Relaxed crystal structures

Sr2TiRuO6 (I4/m), relaxed in r2SCAN+U:
{"group": "I4/m", "cell": {"a": 5.53, "c": 7.856}, "sites": [["Sr", "4d", 0, 0.5, 0.25], ["Ti", "2a", 0, 0, 0], ["Ru", "2b", 0, 0, 0.5], ["O", "4e", 0, 0, 0.2485], ["O", "8h", 0.2269, 0.2703, 0]]}

Na2TiIrO6 (P21/c), relaxed in r2SCAN+U:
{"group": "P2_1/n", "cell": {"a": 5.325, "b": 5.365, "c": 7.588, "beta": 90.02}, "sites": [["Na", "4e", 0.9962, 0.0289, 0.2499], ["Ti", "2c", 0, 0.5, 0], ["Ir", "2b", 0.5, 0, 0], ["O", "4e", 0.0617, 0.4888, 0.2521], ["O", "4e", 0.7069, 0.2879, 0.0315], ["O", "4e", 0.7116, 0.2919, 0.4687]]}

Sr2TiMoO6 (I4/m), relaxed in r2SCANh:
{"group": "I4/m", "cell": {"a": 5.522, "c": 8.009}, "sites": [["Sr", "4d", 0, 0.5, 0.25], ["Ti", "2a", 0, 0, 0], ["Mo", "2b", 0, 0, 0.5], ["O", "4e", 0, 0, 0.2438], ["O", "8h", 0.2185, 0.2786, 0]]}
